Relaxed surfaces of Ga2SnTe (I-42d)

Miller indices refer to the conventional cell with roughly a = 6.2 Å, c = 12.5 Å. A slab's termination, or an adsorbate's site, needn't be the most stable one. Unless it was free, the lattice is the bulk crystal's, which may come from another functional.

A (110) slab (12 Ga, 6 Sn and 6 Te atoms), relaxed in r2SCAN:
24
Lattice="7.6309 0 0 -2.6073 7.1716 0 0 0 25.3885" pbc="T T F"
Sn 2.761 3.555 6.677
Te 4.978 7.149 7.225
Ga 0.494 2.568 7.714
Ga 2.594 5.965 7.788
Ga 3.59 2.691 9.105
Te 6.232 3.623 9.361
Sn 3.694 0.081 9.496
Ga -1.384 6.371 9.511
Te 2.421 3.671 11.479
Sn 7.545 0.034 11.631
Ga 2.42 6.444 11.621
Ga -0.132 2.668 11.651
Ga -1.436 6.254 13.738
Ga 3.723 2.858 13.767
Sn 6.241 3.62 13.758
Te 3.724 0.085 13.909
Ga -0.08 2.785 15.878
Sn 2.39 3.667 15.892
Te 7.536 0.037 16.028
Ga 2.287 6.277 16.284
Ga 3.897 2.379 17.6
Ga -0.81 6.154 17.675
Te 6.282 3.563 18.163
Sn 1.457 7.141 18.711

A (110) slab (24 Ga, 12 Sn and 12 Te atoms), relaxed in r2SCAN:
48
Lattice="8.756 0 0 0 12.5001 0 0 0 27.4141" pbc="T T F"
Te 8.397 6.127 7.087
Sn 3.76 6.815 7.39
Ga 6.355 7.464 7.866
Ga 2.474 0.32 8.712
Ga 0.425 11.13 9.07
Te 6.408 3.102 9.187
Ga 8.646 4.596 9.236
Te 2.564 8.989 9.187
Sn 6.721 9.779 9.233
Sn 2.124 3.076 9.308
Ga 4.269 4.809 9.251
Ga 4.357 11.042 9.353
Ga 6.803 7.936 11.306
Sn 0.087 6.184 11.378
Ga 6.426 1.755 11.518
Sn 4.357 0.112 11.554
Te 8.722 0.124 11.56
Ga 2.226 1.688 11.583
Te 4.489 6.281 11.615
Ga 2.207 7.749 11.562
Ga 8.656 4.808 13.621
Sn 2.122 9.362 13.641
Te 6.584 9.494 13.599
Ga 4.221 10.922 13.572
Sn 6.634 3.112 13.773
Te 2.172 3.244 13.816
Ga 4.535 4.672 13.842
Ga 0.1 11.058 13.793
Te 4.267 0.031 15.799
Ga 6.53 7.938 15.831
Ga 6.549 1.499 15.852
Te 0.034 6.374 15.854
Sn 4.399 6.362 15.86
Ga 2.33 8.005 15.896
Sn 8.669 12.435 16.036
Ga 1.953 1.686 16.108
Ga 4.399 4.792 18.061
Sn 6.632 9.326 18.106
Te 6.192 2.739 18.227
Sn 2.035 3.529 18.181
Te 2.348 9.352 18.227
Ga 0.11 10.846 18.178
Ga 4.488 11.059 18.163
Ga 8.331 4.88 18.344
Ga 6.282 6.57 18.702
Ga 2.401 1.214 19.548
Sn 4.996 0.565 20.024
Te 0.359 12.377 20.327

A (102) slab (20 Ga, 10 Sn and 10 Te atoms), relaxed in r2SCAN:
40
Lattice="6.1915 0 0 0 17.5951 0 0 0 23.2414" pbc="T T F"
Sn 3.323 6.601 6.682
Sn 3.273 11.078 6.671
Te 3.109 2.148 7.226
Te 3.093 15.441 7.193
Ga 2.057 8.867 7.527
Ga 1.976 4.573 7.744
Ga 1.819 13.045 7.703
Ga 1.752 17.56 7.95
Ga 4.469 11.069 9.08
Ga 4.334 6.629 9.185
Te 6.092 8.808 9.289
Sn 6.031 13.174 9.4
Te 6.058 4.385 9.458
Ga 4.588 15.367 9.476
Ga 4.489 2.155 9.606
Sn 5.962 17.593 9.613
Sn 2.998 6.625 11.47
Te 2.966 11.034 11.525
Ga 1.565 4.42 11.621
Ga 1.43 8.748 11.566
Ga 1.273 13.217 11.621
Ga 1.43 0.091 11.675
Te 2.966 15.4 11.717
Sn 2.998 2.214 11.771
Ga 4.489 6.684 13.636
Sn 5.962 8.841 13.628
Te 6.058 4.454 13.783
Ga 4.588 11.067 13.766
Sn 6.031 13.26 13.842
Te 6.092 0.031 13.952
Ga 4.334 2.21 14.057
Ga 4.469 15.365 14.162
Ga 1.752 8.874 15.291
Ga 1.976 4.266 15.497
Ga 1.819 13.389 15.538
Ga 2.057 17.567 15.715
Te 3.109 6.691 16.015
Te 3.093 10.993 16.048
Sn 3.323 2.238 16.559
Sn 3.273 15.356 16.571

A (112) slab (12 Ga, 6 Sn and 6 Te atoms), relaxed in r2SCAN with the first 8 atoms held:
24
Lattice="7.6309 0 0 0 8.756 0 0 0 22.415" pbc="T T F"
Ga 2.583 4.296 10.726
Ga 6.398 6.649 10.726
Ga 2.489 0.082 10.86
Ga 6.304 2.107 10.86
Sn 0 0 11.689
Sn 3.815 2.189 11.689
Te 0 4.378 11.689
Te 3.815 6.567 11.689
Ga 5.185 0.195 6.605
Ga 1.369 1.994 6.605
Ga 5.217 4.526 7.953
Ga 1.401 6.419 7.953
Sn 2.626 4.095 8.051
Sn 6.442 6.85 8.051
Te 6.574 2.201 8.208
Te 2.758 8.744 8.208
Ga 7.478 0.154 14.357
Ga 3.663 2.035 14.357
Ga 0.008 4.382 14.425
Ga 3.824 6.563 14.425
Sn 5.023 4.229 14.799
Sn 1.207 6.716 14.799
Te 1.206 2.199 15.461
Te 5.021 8.746 15.461

A (111) slab (20 Ga, 10 Sn and 10 Te atoms), relaxed in r2SCAN with the first 16 atoms held:
40
Lattice="8.756 0 0 -4.378 13.2446 0 0 0 24.1705" pbc="T T F"
Ga 0.082 0.778 10.239
Ga 4.296 0.724 10.393
Sn 2.189 2.226 10.833
Te 6.567 2.226 10.833
Ga 2.107 10.35 11.272
Ga -2.107 10.296 11.426
Sn 0 11.797 11.866
Te 4.378 11.797 11.866
Ga 4.46 6.677 12.305
Ga -0.082 6.623 12.459
Sn -2.189 8.125 12.899
Te 2.189 8.125 12.899
Ga 2.107 3.004 13.338
Ga 6.649 2.95 13.492
Sn 0 4.452 13.932
Te 4.378 4.452 13.932
Sn -0.13 0.668 7.52
Ga -0.077 7.911 7.594
Te 4.422 0.135 7.772
Ga 2.433 12.017 7.96
Ga -2.436 12.285 7.99
Ga 6.801 4.207 8.67
Sn 1.932 9.561 8.718
Te -2.187 9.684 8.782
Ga 4.208 8.31 8.939
Sn 4.717 5.847 9.743
Ga 2.362 4.672 9.843
Te 0.032 5.996 9.824
Ga -0.261 12.431 14.442
Sn 6.34 0.577 14.534
Ga 4.345 12.652 14.475
Te 2.119 0.856 15.122
Ga -2.056 8.899 15.443
Sn 4.436 10.207 15.479
Ga 2.154 8.812 15.596
Ga 0.213 5.781 16.159
Ga 4.191 6.008 16.164
Te 0 10.411 16.191
Te -2.14 6.771 17.085
Sn 2.125 6.957 17.584
